Relaxed point defects in CsRbSmYS4 (Pmma)

Each is one defect in a periodic cell, named by the atoms that it adds and removes. Nearby atoms may have rearranged, and its site needn't be the most stable one. Unless it was free, the lattice is the bulk crystal's, which may come from another functional.

One S vacancy (Cs8Rb8S31Sm8Y8, charge +2), loosely relaxed in r2SCAN:
63
Lattice="0 8.2417 -7.1339 0 -8.2417 -7.1339 -15.787 0 0" pbc="T T T"
Sm -7.894 -0.003 -14.258
Sm -15.767 -0.001 -14.246
Cs -11.814 -0.002 -11.857
S -6.412 -0.002 -11.855
S -1.382 -0.002 -11.8
Y -0.186 -2.308 -10.889
Y -0.186 2.304 -10.89
Y -7.892 -2.065 -10.694
Y -7.892 2.061 -10.695
S -14.312 -4.075 -9.604
S -14.312 4.07 -9.604
S -9.377 -4.127 -9.522
Cs -3.97 -4.12 -9.477
S -9.42 -0.002 -9.513
Cs -3.965 -0.003 -9.523
S -9.377 4.123 -9.522
Cs -3.97 4.116 -9.477
S -1.36 -1.989 -8.441
S -1.363 1.983 -8.444
Rb -11.781 -6.189 -8.333
S -6.409 -6.181 -8.326
S -1.435 -6.171 -8.339
Rb -11.661 -2.149 -8.263
S -6.412 -2.058 -8.344
Rb -11.661 2.145 -8.263
S -6.413 2.054 -8.344
Rb -11.78 6.184 -8.333
S -6.407 6.177 -8.327
S -1.432 6.165 -8.337
Sm -15.75 -4.071 -7.207
Sm -15.75 4.061 -7.208
Sm -7.881 -4.127 -7.119
Sm -7.881 -0.003 -7.122
Sm -7.882 4.125 -7.119
Sm -0.168 0 -6.898
S -14.318 -1.997 -5.958
Rb -4.054 -2.045 -5.956
S -14.314 1.992 -5.956
Rb -4.054 2.041 -5.956
S -9.391 -6.189 -5.912
Rb -4.013 -6.195 -5.94
S -14.317 -6.147 -5.887
S -9.358 -2.061 -5.91
S -9.356 2.057 -5.911
S -14.32 6.141 -5.889
S -9.393 6.185 -5.91
Rb -4.013 6.191 -5.94
Cs -11.807 -4.091 -4.764
S -1.548 -4 -4.819
S -1.547 3.995 -4.819
Cs -11.807 4.086 -4.764
S -6.396 -4.129 -4.719
Cs -11.798 -0.002 -4.744
S -6.399 -0.002 -4.718
S -1.534 -0.003 -4.652
S -6.396 4.125 -4.719
Y -7.886 -2.061 -3.549
Y -15.753 -2.034 -3.52
Y -15.753 2.028 -3.52
Y -7.886 2.057 -3.55
S -14.282 -0.003 -2.382
S -9.376 -0.002 -2.386
Cs -3.975 -0.002 -2.315

One S vacancy (Cs8Rb8S31Sm8Y8, charge +1, atomic moments summing to 0.3 μB), loosely relaxed in r2SCAN:
63
Lattice="0 8.2417 -7.1339 0 -8.2417 -7.1339 -15.787 0 0" pbc="T T T"
Sm -15.779 -0.003 -14.253
Sm -7.897 -0.002 -14.259
S -6.415 -0.002 -11.857
Cs -11.859 -0.002 -11.817
S -1.444 -0.002 -11.837
Y -0.086 -2.171 -10.79
Y -0.086 2.167 -10.789
Y -7.892 -2.063 -10.687
Y -7.892 2.059 -10.688
S -14.309 -4.107 -9.577
S -14.308 4.102 -9.576
S -9.381 -4.125 -9.524
Cs -3.963 -4.123 -9.492
S -9.396 -0.002 -9.519
Cs -3.955 -0.002 -9.516
S -9.381 4.121 -9.524
Cs -3.963 4.119 -9.492
S -1.454 -6.181 -8.35
S -1.428 -2.031 -8.396
S -1.427 2.026 -8.396
S -1.454 6.176 -8.351
Rb -11.808 -6.19 -8.327
S -6.41 -6.184 -8.328
Rb -11.751 -2.105 -8.296
S -6.41 -2.06 -8.337
Rb -11.751 2.1 -8.296
S -6.409 2.056 -8.337
Rb -11.808 6.185 -8.327
S -6.41 6.179 -8.328
Sm -15.769 -4.095 -7.177
Sm -15.769 4.091 -7.177
Sm -7.889 -4.126 -7.125
Sm -7.886 -0.002 -7.127
Sm -0.057 -0.003 -7.051
Sm -7.889 4.121 -7.125
S -14.311 -6.162 -5.91
S -9.384 -6.189 -5.907
Rb -3.985 -6.194 -5.94
S -9.362 -2.062 -5.911
Rb -3.999 -2.059 -5.947
S -14.306 -2.036 -5.945
S -14.306 2.031 -5.945
S -9.362 2.058 -5.91
Rb -3.999 2.054 -5.948
S -14.31 6.157 -5.909
S -9.383 6.184 -5.907
Rb -3.985 6.189 -5.94
Cs -11.82 -4.107 -4.759
S -1.501 -4.095 -4.766
Cs -11.817 -0.002 -4.753
Cs -11.82 4.103 -4.759
S -1.501 4.09 -4.766
S -6.405 -4.127 -4.726
S -6.407 -0.002 -4.724
S -1.496 -0.002 -4.747
S -6.405 4.123 -4.726
Y -7.888 -2.063 -3.55
Y -15.769 -2.043 -3.557
Y -15.769 2.038 -3.557
Y -7.888 2.059 -3.55
S -14.296 -0.003 -2.394
S -9.376 -0.002 -2.393
Cs -3.958 -0.002 -2.359

One Cs vacancy (Cs7Rb8S32Sm8Y8, charge -1), relaxed in r2SCAN:
63
Lattice="0 8.2417 -7.1339 0 -8.2417 -7.1339 -15.787 0 0" pbc="T T T"
Sm -15.768 0.005 -14.252
Sm -7.914 -0.003 -14.254
S -6.39 0.001 -11.872
S -1.506 -0.001 -11.874
Y -7.906 -2.056 -10.71
Y -15.774 -2.049 -10.708
Y -15.774 2.05 -10.71
Y -7.907 2.054 -10.707
S -14.325 0.001 -9.555
S -9.353 -0.001 -9.559
S -14.307 -4.13 -9.534
S -9.379 -4.129 -9.53
Cs -3.947 -4.12 -9.512
Cs -3.946 0 -9.515
S -14.308 4.131 -9.534
S -9.378 4.13 -9.531
Cs -3.946 4.121 -9.513
Rb -11.839 -1.996 -8.482
Rb -11.84 1.996 -8.482
S -6.406 -6.187 -8.353
S -1.491 -6.183 -8.357
S -6.402 6.186 -8.356
S -1.485 6.186 -8.353
S -6.401 -2.066 -8.345
S -1.487 -2.067 -8.341
S -6.404 2.068 -8.34
S -1.49 2.066 -8.344
Rb -11.842 -6.245 -8.198
Rb -11.839 6.246 -8.198
Sm -15.774 0.002 -7.154
Sm -7.905 -0.002 -7.158
Sm -15.781 -4.14 -7.126
Sm -7.898 -4.134 -7.13
Sm -15.782 4.134 -7.126
Sm -7.899 4.141 -7.127
S -14.327 -6.19 -5.912
S -9.347 -6.189 -5.915
Rb -3.946 -6.178 -5.946
S -14.3 -2.067 -5.934
S -9.381 -2.065 -5.932
Rb -3.947 -2.055 -5.941
S -14.298 2.067 -5.93
S -9.377 2.065 -5.933
Rb -3.946 2.055 -5.941
S -14.333 6.191 -5.916
S -9.353 6.192 -5.912
Rb -3.946 6.179 -5.946
Cs -11.84 -4.219 -4.767
Cs -11.841 0 -4.761
Cs -11.839 4.22 -4.767
S -6.392 -4.112 -4.736
S -1.5 -4.112 -4.732
S -6.409 0.002 -4.739
S -1.491 0.001 -4.741
S -6.389 4.112 -4.736
S -1.499 4.112 -4.731
Y -15.782 -2.058 -3.575
Y -7.899 -2.063 -3.572
Y -15.781 2.058 -3.572
Y -7.898 2.067 -3.572
S -14.301 -0.001 -2.4
S -9.375 0.002 -2.405
Cs -3.946 0.001 -2.377

One Sm vacancy (Cs8Rb8S32Sm7Y8, charge -3), relaxed in r2SCAN:
63
Lattice="0 8.2417 -7.1339 0 -8.2417 -7.1339 -15.787 0 0" pbc="T T T"
Cs -11.962 0 -11.952
S -6.396 -0.001 -11.864
S -1.548 0.001 -11.684
Y -15.784 -2.02 -10.769
Y -15.785 2.022 -10.767
Y -7.903 -2.057 -10.713
Y -7.904 2.056 -10.715
Cs -3.908 -4.011 -9.57
Cs -3.907 4.011 -9.569
S -14.278 -4.148 -9.516
S -9.367 -4.132 -9.528
S -14.25 0 -9.512
S -9.393 0 -9.54
S -14.277 4.147 -9.518
S -9.367 4.131 -9.528
Cs -3.905 0.001 -9.407
S -1.573 -6.03 -8.477
S -1.572 6.031 -8.475
S -6.4 -6.187 -8.352
Rb -11.929 -2.101 -8.352
Rb -11.928 2.098 -8.351
S -6.399 6.187 -8.353
Rb -12.038 -6.27 -8.268
S -6.442 -2.066 -8.346
S -1.465 -2.064 -8.31
S -6.445 2.065 -8.344
S -1.467 2.064 -8.308
Rb -12.05 6.264 -8.272
Sm -15.784 -4.235 -7.14
Sm -7.891 -4.143 -7.135
Sm -15.784 0 -7.139
Sm -7.891 -0.002 -7.135
Sm -7.891 4.145 -7.135
Sm -15.784 4.234 -7.14
Rb -3.74 -6.27 -6.002
S -14.316 -2.065 -5.967
S -14.316 2.065 -5.968
Rb -3.735 6.271 -6.002
S -9.39 -6.187 -5.926
S -9.342 -2.066 -5.929
Rb -3.853 -2.099 -5.924
S -9.339 2.065 -5.93
Rb -3.853 2.099 -5.923
S -9.386 6.186 -5.921
S -14.211 -6.029 -5.799
S -14.21 6.03 -5.801
Cs -11.875 0 -4.869
S -1.504 -4.15 -4.764
S -1.53 0.001 -4.765
S -1.503 4.147 -4.761
S -6.413 -4.131 -4.744
Cs -11.873 -4.012 -4.708
S -6.388 0 -4.731
Cs -11.874 4.01 -4.704
S -6.412 4.132 -4.744
Y -7.879 -2.058 -3.563
Y -7.878 2.059 -3.563
Y 0.001 -2.023 -3.508
Y -15.783 2.021 -3.508
S -14.233 -0.002 -2.595
S -9.377 0.003 -2.41
Cs -3.819 -0.001 -2.324
Sm -7.891 -0.001 0

One Sm vacancy (Cs8Rb8S32Sm7Y8, charge -2, atomic moments summing to 0.6 μB), relaxed in r2SCAN:
63
Lattice="0 8.2417 -7.1339 0 -8.2417 -7.1339 -15.787 0 0" pbc="T T T"
Cs -11.934 0 -11.941
S -6.405 0 -11.859
S -1.533 0 -11.709
Y -7.904 -2.061 -10.713
Y -0.008 -2.029 -10.741
Y -0.007 2.028 -10.742
Y -7.904 2.061 -10.713
Cs -3.931 -4.035 -9.556
Cs -3.931 4.035 -9.556
S -14.283 -4.129 -9.525
S -9.372 -4.133 -9.526
S -14.266 0 -9.518
S -9.39 0 -9.541
S -14.283 4.129 -9.525
S -9.372 4.132 -9.526
Cs -3.926 0 -9.429
S -1.546 -6.051 -8.458
S -1.546 6.05 -8.457
S -6.402 -6.187 -8.353
S -6.4 6.187 -8.354
Rb -12.001 -6.244 -8.29
Rb -11.895 -2.086 -8.348
S -6.437 -2.065 -8.348
S -1.472 -2.065 -8.314
Rb -11.895 2.085 -8.348
S -6.439 2.064 -8.345
S -1.473 2.064 -8.316
Rb -12 6.243 -8.29
Sm -15.783 -4.203 -7.138
Sm -7.891 -4.139 -7.134
Sm -15.785 0.001 -7.138
Sm -7.89 -0.002 -7.134
Sm -7.891 4.142 -7.134
Sm -15.785 4.201 -7.139
Sm -7.891 8.24 -7.132
Rb -3.782 -6.243 -5.986
S -14.311 -2.064 -5.961
S -14.309 2.065 -5.96
Rb -3.781 6.243 -5.986
S -9.386 -6.186 -5.925
S -9.349 -2.065 -5.931
Rb -3.887 -2.086 -5.928
S -9.347 2.064 -5.932
Rb -3.886 2.085 -5.928
S -9.389 6.185 -5.924
S -14.236 -6.05 -5.818
S -14.237 6.05 -5.819
S -1.497 -4.129 -4.751
Cs -11.855 0 -4.847
S -1.515 0 -4.758
S -1.497 4.129 -4.751
S -6.404 -4.134 -4.745
Cs -11.85 -4.035 -4.719
S -6.388 0 -4.729
Cs -11.85 4.035 -4.719
S -6.404 4.133 -4.745
Y -7.879 -2.063 -3.569
Y -7.879 2.062 -3.569
Y -15.773 -2.029 -3.533
Y -15.773 2.028 -3.534
S -14.247 0 -2.567
S -9.369 0 -2.412
Cs -3.847 -0.001 -2.335

One Y vacancy (Cs8Rb8S32Sm8Y7, charge -3), relaxed in r2SCAN:
63
Lattice="0 8.2417 -7.1339 0 -8.2417 -7.1339 -15.787 0 0" pbc="T T T"
Sm 0 0.03 -14.202
S -1.633 -0.248 -12.024
S -6.404 -0.002 -11.872
Cs -11.971 0.071 -11.831
Y -7.894 -2.04 -10.701
Y 0 -1.995 -10.701
Y -7.894 2.057 -10.702
S -14.318 -4.139 -9.569
Cs -3.818 0.071 -9.571
Cs -3.817 4.045 -9.573
S -9.356 -4.119 -9.542
Cs -3.895 -4.086 -9.494
S -9.384 -0.001 -9.532
S -9.382 4.119 -9.533
S -14.154 -0.246 -9.38
S -14.157 4.364 -9.379
Rb -11.889 -6.184 -8.482
S -6.394 -6.182 -8.352
S -6.42 -2.042 -8.351
S -1.501 -2.044 -8.368
Rb -12.037 2.058 -8.391
S -6.422 6.159 -8.351
S -1.496 6.158 -8.367
S -1.524 -6.182 -8.349
Rb -11.9 -2.208 -8.256
S -6.419 2.059 -8.338
Rb -11.9 6.324 -8.256
S -1.639 2.057 -8.032
Sm -0.004 0.025 -7.204
Sm -0.003 4.087 -7.201
Sm -7.878 -8.233 -7.131
Sm 0 -4.152 -7.065
Sm -7.878 -4.131 -7.13
Sm -7.911 0.006 -7.14
Sm -7.911 4.11 -7.139
S -14.149 -6.183 -6.238
Rb -3.888 -1.918 -6.014
Rb -3.889 6.034 -6.015
S -9.37 -6.182 -5.931
Rb -3.754 -6.183 -5.879
S -14.287 -2.082 -5.904
S -9.368 -2.082 -5.918
S -14.265 2.055 -5.922
S -9.393 2.058 -5.917
S -14.292 6.2 -5.904
S -9.366 6.201 -5.919
Rb -3.9 2.058 -5.787
S -1.635 -3.881 -4.89
Cs -11.893 -0.04 -4.775
Cs -11.895 4.156 -4.775
Cs -11.971 -4.196 -4.699
S -6.406 -4.123 -4.736
S -6.432 -0.005 -4.729
S -1.471 0.013 -4.7
S -6.433 4.123 -4.727
S -1.472 4.105 -4.699
Y -7.895 -2.081 -3.568
Y -0.002 -2.131 -3.572
Y -7.894 2.058 -3.568
Y -0.001 2.058 -3.568
S -14.318 0.01 -2.438
S -9.357 -0.005 -2.408
Cs -3.894 -0.039 -2.362

One Y vacancy (Cs8Rb8S32Sm8Y7, charge -2, atomic moments summing to 0.6 μB), relaxed in r2SCAN:
63
Lattice="0 8.2417 -7.1339 0 -8.2417 -7.1339 -15.787 0 0" pbc="T T T"
Sm -15.744 0.037 -14.232
S -1.604 -0.25 -12.016
S -6.399 0.001 -11.872
Cs -11.941 0.055 -11.848
Y -7.895 -2.04 -10.702
Y -0.001 -2.028 -10.703
Y -7.894 2.057 -10.702
S -14.308 -4.137 -9.576
Cs -3.848 0.056 -9.555
Cs -3.848 4.061 -9.555
S -9.357 -4.118 -9.543
Cs -3.916 -4.098 -9.495
S -9.389 0.001 -9.531
S -9.387 4.116 -9.533
S -14.186 -0.251 -9.387
S -14.185 4.367 -9.387
Rb -11.852 -6.183 -8.472
S -6.394 -6.183 -8.35
S -1.492 -2.07 -8.353
S -6.419 -2.043 -8.35
Rb -11.994 2.058 -8.376
S -6.419 6.16 -8.35
S -1.493 6.187 -8.353
S -1.503 -6.184 -8.341
Rb -11.853 -2.194 -8.27
S -6.42 2.059 -8.341
Rb -11.853 6.31 -8.27
S -1.648 2.058 -8.047
Sm -0.045 0.037 -7.171
Sm -0.045 4.08 -7.171
Sm -7.879 -8.234 -7.13
Sm -15.744 -4.163 -7.099
Sm -7.879 -4.132 -7.131
Sm -7.91 0.007 -7.139
Sm -7.91 4.11 -7.139
S -14.14 -6.184 -6.223
Rb -3.936 -1.932 -6
Rb -3.936 6.048 -6
S -9.369 -6.183 -5.929
Rb -3.795 -6.183 -5.894
S -14.296 -2.055 -5.918
S -9.37 -2.082 -5.919
S -14.285 2.059 -5.93
S -9.394 2.059 -5.919
S -14.295 6.171 -5.918
S -9.37 6.199 -5.92
Rb -3.936 2.058 -5.798
S -1.603 -3.875 -4.882
Cs -11.873 -0.027 -4.775
Cs -11.873 4.144 -4.775
Cs -11.941 -4.181 -4.714
S -6.401 -4.125 -4.737
S -6.431 -0.007 -4.727
S -1.482 0.012 -4.694
S -6.432 4.124 -4.727
S -1.481 4.104 -4.694
Y -7.894 -2.082 -3.568
Y 0 -2.097 -3.568
Y -7.894 2.058 -3.568
Y -0.001 2.058 -3.568
S -14.307 0.012 -2.442
S -9.357 -0.007 -2.408
Cs -3.916 -0.027 -2.361

One interstitial S atom (Cs8Rb8S33Sm8Y8, charge -2), loosely relaxed in r2SCAN:
65
Lattice="0 8.2417 -7.1339 0 -8.2417 -7.1339 -15.787 0 0" pbc="T T T"
Sm -7.845 -0.002 -14.249
Sm -0.573 -0.003 -14.076
S -3.226 -0.007 -13.605
Cs -11.899 -0.002 -11.896
S -6.581 -0.001 -11.807
S -1.1 0 -11.372
Y -7.963 -2.049 -10.683
Y -7.965 2.045 -10.683
Y -15.633 -2.094 -10.581
Y -15.633 2.093 -10.581
Cs -3.907 -0.004 -9.866
Cs -3.932 -4.041 -9.601
Cs -3.932 4.036 -9.604
S -9.456 -4.124 -9.513
S -9.451 -0.002 -9.483
S -9.459 4.12 -9.512
S -14.16 -4.159 -9.438
S -14.159 4.156 -9.437
S -14.094 -0.001 -9.342
S -6.485 -6.135 -8.38
S -1.459 -5.992 -8.44
S -1.46 5.988 -8.443
S -6.486 6.131 -8.38
Rb -11.923 -6.256 -8.251
S -6.431 -2.057 -8.332
S -1.464 -2.062 -8.26
S -6.429 2.052 -8.334
S -1.462 2.06 -8.258
Rb -11.923 6.254 -8.251
Rb -11.83 -2.081 -8.247
Rb -11.83 2.077 -8.247
Sm -15.746 -4.138 -7.077
Sm -7.956 -4.112 -7.135
Sm -15.745 -0.002 -7.09
Sm -7.915 -0.001 -7.124
Sm -15.746 4.138 -7.076
Sm -7.955 4.106 -7.136
Rb -4.039 -5.476 -6.192
Rb -4.036 5.463 -6.201
S -14.362 -6.218 -5.887
S -9.404 -6.189 -5.927
S -14.252 -2.06 -5.879
S -9.424 -2.048 -5.911
Rb -3.896 -1.954 -5.904
Rb -3.897 1.947 -5.904
S -9.424 2.045 -5.91
S -14.254 2.058 -5.88
S -14.361 6.216 -5.887
S -9.402 6.184 -5.927
Cs -11.871 -4.157 -4.762
Cs -11.871 4.154 -4.761
S -6.536 -4.078 -4.693
S -1.4 -4.11 -4.67
Cs -11.889 -0.002 -4.67
S -6.482 -0.003 -4.722
S -1.433 -0.001 -4.7
S -6.535 4.074 -4.694
S -1.401 4.108 -4.669
Y -15.722 -2.049 -3.498
Y -7.974 -2.046 -3.539
Y -15.723 2.047 -3.497
Y -7.973 2.041 -3.54
Cs -3.941 -0.002 -2.416
S -14.372 -0.001 -2.277
S -9.432 -0.002 -2.346

One interstitial S atom (Cs8Rb8S33Sm8Y8, charge -1, atomic moments summing to 0.6 μB), loosely relaxed in r2SCAN:
65
Lattice="0 8.2417 -7.1339 0 -8.2417 -7.1339 -15.787 0 0" pbc="T T T"
Sm -7.907 -0.001 -14.241
Sm -0.302 -0.002 -14.163
S -2.901 -0.004 -13.262
Cs -11.886 -0.002 -11.883
S -6.537 -0.002 -11.836
S -1.174 -0.001 -11.473
Y -7.948 -2.053 -10.684
Y -7.948 2.049 -10.683
Y -15.665 -2.13 -10.608
Y -15.665 2.127 -10.609
Cs -3.934 -0.002 -9.747
Cs -3.947 -4.068 -9.594
Cs -3.947 4.064 -9.595
S -14.204 -4.158 -9.471
S -9.453 -4.116 -9.508
S -9.425 -0.002 -9.489
S -9.453 4.112 -9.508
S -14.204 4.155 -9.471
S -14.196 -0.002 -9.417
S -6.483 -6.157 -8.357
S -1.455 -6.043 -8.434
S -1.455 6.039 -8.435
S -6.485 6.153 -8.356
Rb -11.896 -6.231 -8.272
Rb -11.842 -2.06 -8.275
S -6.428 -2.066 -8.325
S -1.473 -2.075 -8.294
Rb -11.842 2.057 -8.275
S -6.425 2.063 -8.326
S -1.473 2.071 -8.293
Rb -11.896 6.227 -8.272
Sm -15.763 -4.133 -7.097
Sm -7.963 -4.111 -7.129
Sm -15.78 -0.002 -7.107
Sm -7.9 0 -7.114
Sm -15.763 4.131 -7.097
Sm -7.963 4.104 -7.128
Rb -4.091 -5.534 -6.182
Rb -4.091 5.526 -6.184
S -14.342 -6.207 -5.899
S -9.417 -6.182 -5.911
S -14.284 -2.055 -5.903
S -9.416 -2.039 -5.909
Rb -3.929 -1.965 -5.903
S -9.418 2.035 -5.907
Rb -3.929 1.96 -5.903
S -14.286 2.052 -5.904
S -14.341 6.203 -5.899
S -9.415 6.178 -5.912
Cs -11.864 -4.131 -4.763
Cs -11.864 4.127 -4.763
S -6.523 -4.076 -4.695
S -1.422 -4.115 -4.692
Cs -11.888 -0.002 -4.694
S -6.451 -0.002 -4.686
S -1.479 -0.002 -4.699
S -6.523 4.072 -4.695
S -1.422 4.111 -4.692
Y -7.967 -2.052 -3.534
Y -15.749 -2.041 -3.527
Y -15.749 2.037 -3.527
Y -7.967 2.048 -3.534
S -9.438 -0.002 -2.361
S -14.352 -0.002 -2.309
Cs -3.923 -0.002 -2.238

One interstitial Cs atom (Cs9Rb8S32Sm8Y8, charge +1), relaxed in r2SCAN:
65
Lattice="0 8.2417 -7.1339 0 -8.2417 -7.1339 -15.787 0 0" pbc="T T T"
Sm -7.853 -0.023 -14.124
Sm -0.042 -0.026 -14.128
Cs -11.841 -0.172 -11.776
S -6.377 -0.018 -11.73
S -1.516 -0.016 -11.731
Y -7.845 -2.087 -10.56
Y -0.053 -2.089 -10.559
Y -7.856 2.024 -10.555
Y -0.04 2.026 -10.552
S -14.365 -4.13 -9.358
S -9.315 -4.13 -9.357
Cs -3.948 -4.12 -9.361
S -14.343 -0.069 -9.414
S -9.339 -0.069 -9.411
Cs -3.948 -0.019 -9.36
S -14.282 4.099 -9.4
S -9.397 4.099 -9.4
Cs -3.948 4.094 -9.359
Rb -11.841 1.699 -8.615
S -6.393 -6.199 -8.205
S -1.503 -6.199 -8.204
Rb -11.842 -2.155 -8.219
S -6.403 -2.07 -8.18
S -1.497 -2.069 -8.18
S -6.416 2.032 -8.194
S -1.483 2.032 -8.193
S -6.403 6.172 -8.229
S -1.497 6.173 -8.229
Cs -11.841 -6.35 -7.922
Sm -7.849 -4.145 -6.972
Sm -0.046 -4.142 -6.975
Sm -7.891 -0.025 -6.994
Sm -0.006 -0.025 -6.997
Sm -7.833 4.117 -7.003
Sm -0.064 4.117 -7.006
Cs -11.84 4.398 -6.81
Rb -3.948 -6.194 -5.79
S -14.303 -2.098 -5.773
S -9.38 -2.099 -5.775
Rb -3.948 -2.079 -5.791
Rb -3.948 2.029 -5.809
S -14.286 2.093 -5.81
S -9.397 2.092 -5.809
S -14.365 6.167 -5.758
S -9.318 6.167 -5.76
Rb -3.948 6.181 -5.812
S -14.368 -6.227 -5.736
S -9.317 -6.226 -5.737
Cs -11.841 -0.001 -4.978
Cs -11.841 -4.241 -4.716
S -6.395 -4.139 -4.569
S -1.501 -4.139 -4.571
S -6.403 -0.012 -4.614
S -1.492 -0.013 -4.614
S -6.367 4.109 -4.613
S -1.53 4.109 -4.615
Rb -11.841 3.337 -3.834
Y -7.862 -2.073 -3.447
Y -0.034 -2.074 -3.445
Y -7.835 2.067 -3.445
Y -0.062 2.069 -3.445
S -9.323 0.049 -2.324
Cs -3.948 -0.014 -2.26
S -14.359 0.051 -2.327
Rb -11.841 -1.788 -2.105

One interstitial Rb atom (Cs8Rb9S32Sm8Y8, charge +1), loosely relaxed in r2SCAN:
65
Lattice="0 8.2417 -7.1339 0 -8.2417 -7.1339 -15.787 0 0" pbc="T T T"
Sm -15.781 0.002 -14.251
Sm -7.944 0 -14.265
Rb -3.995 0.002 -14.158
Cs -11.861 0.001 -11.927
S -6.38 0.002 -11.879
S -1.548 0 -11.871
Y -7.917 -2.07 -10.711
Y -0.009 -2.074 -10.697
Y -7.917 2.073 -10.71
Y -0.008 2.073 -10.697
S -14.309 -0.001 -9.582
S -9.405 0.001 -9.595
S -14.318 -4.126 -9.518
S -9.39 -4.127 -9.534
Cs -3.959 0 -9.506
S -14.319 4.127 -9.518
S -9.389 4.13 -9.534
Cs -3.96 -4.174 -9.436
Cs -3.96 4.175 -9.436
S -6.428 -2.063 -8.371
S -1.494 -2.064 -8.356
S -6.429 2.065 -8.369
S -1.496 2.065 -8.357
Rb -11.86 -6.163 -8.318
S -6.375 -6.224 -8.333
S -1.556 -6.222 -8.319
Rb -11.857 -2.063 -8.347
Rb -11.857 2.064 -8.347
Rb -11.86 6.164 -8.319
S -6.374 6.226 -8.334
S -1.552 6.222 -8.319
Sm -15.746 0.001 -7.18
Sm -7.97 -0.001 -7.193
Sm -7.91 -4.119 -7.148
Sm -0.013 -4.12 -7.135
Sm -7.91 4.122 -7.147
Sm -0.013 4.118 -7.134
Rb -3.966 -1.993 -6.064
Rb -3.966 1.994 -6.063
S -14.339 -6.171 -5.915
S -9.377 -6.17 -5.927
S -14.308 -2.069 -5.937
S -9.406 -2.071 -5.946
S -14.308 2.069 -5.935
S -9.404 2.072 -5.947
S -14.342 6.173 -5.917
S -9.379 6.173 -5.928
Rb -3.942 -5.626 -5.542
Rb -3.943 5.629 -5.546
Cs -11.859 -4.129 -4.753
Cs -11.858 0.001 -4.766
S -6.526 0.002 -4.828
S -1.387 0 -4.813
Cs -11.859 4.13 -4.753
S -6.466 -4.036 -4.704
S -1.448 -4.033 -4.692
S -6.467 4.038 -4.704
S -1.45 4.033 -4.693
Y -15.753 -2.036 -3.554
Y -7.953 -2.034 -3.57
Y -15.754 2.038 -3.553
Y -7.954 2.036 -3.568
Cs -3.954 -0.001 -3.014
S -14.291 0.001 -2.367
S -9.424 0 -2.382

One interstitial Sm atom (Cs8Rb8S32Sm9Y8, charge +3), loosely relaxed in r2SCAN:
65
Lattice="0 8.2417 -7.1339 0 -8.2417 -7.1339 -15.787 0 0" pbc="T T T"
Sm -0.137 0.011 -14.238
Sm -7.784 0.056 -14.216
S -1.871 -0.102 -11.946
Cs -11.853 0.029 -11.919
S -6.097 -0.012 -11.877
Y -7.848 -1.963 -10.659
Y -0.093 -1.997 -10.699
Y -15.763 2.18 -10.702
Y -7.898 2.203 -10.684
Cs -3.964 4.496 -10.12
S -14.355 -4.068 -9.609
S -9.319 -4.069 -9.622
S -14.363 0.069 -9.598
S -9.319 0.105 -9.58
S -14.346 4.211 -9.506
S -9.286 4.246 -9.478
Cs -3.919 0.138 -9.273
Cs -3.921 -3.888 -9.147
S -6.371 -6.12 -8.386
S -1.516 -6.11 -8.373
Rb -11.884 -1.988 -8.404
S -1.41 2.122 -8.414
S -6.424 2.169 -8.39
Rb -11.884 -6.146 -8.325
S -6.458 -1.958 -8.307
S -1.432 -1.967 -8.305
Rb -11.852 2.12 -8.315
Rb -11.868 6.248 -8.288
S -1.775 6.115 -8.052
S -5.949 6.175 -7.83
Sm -15.736 -4.067 -7.179
Sm -7.936 -4.074 -7.206
Sm -7.898 0.111 -7.157
Sm -15.755 0.078 -7.143
Rb -3.848 3.428 -7.129
Sm -7.831 4.205 -7.065
Sm -0.013 4.187 -7.086
Rb -3.921 -5.974 -5.974
S -9.448 -1.982 -5.992
Rb -3.93 -1.845 -6.037
S -14.38 -6.198 -5.936
S -9.294 -6.182 -5.919
S -14.259 -1.997 -5.919
S -14.35 2.144 -5.869
S -9.28 2.18 -5.86
S -14.395 6.261 -5.905
S -9.262 6.266 -5.904
Sm -4.175 6.401 -5.665
S -6.509 -4.018 -4.826
S -1.408 -4.048 -4.814
Cs -11.847 4.231 -4.791
Cs -11.852 -4.136 -4.738
S -6.431 -0.008 -4.687
S -1.489 0.009 -4.704
Cs -11.859 0.117 -4.704
S -1.766 4.327 -4.741
S -6.053 4.442 -4.72
Rb -3.979 1.976 -4.484
Y -8.022 -2.012 -3.765
Y -15.746 -2.015 -3.652
Y -7.932 2.006 -3.487
Y -0.006 2.067 -3.53
S -14.399 0.014 -2.351
S -9.292 -0.017 -2.331
Cs -3.899 -0.07 -2.102
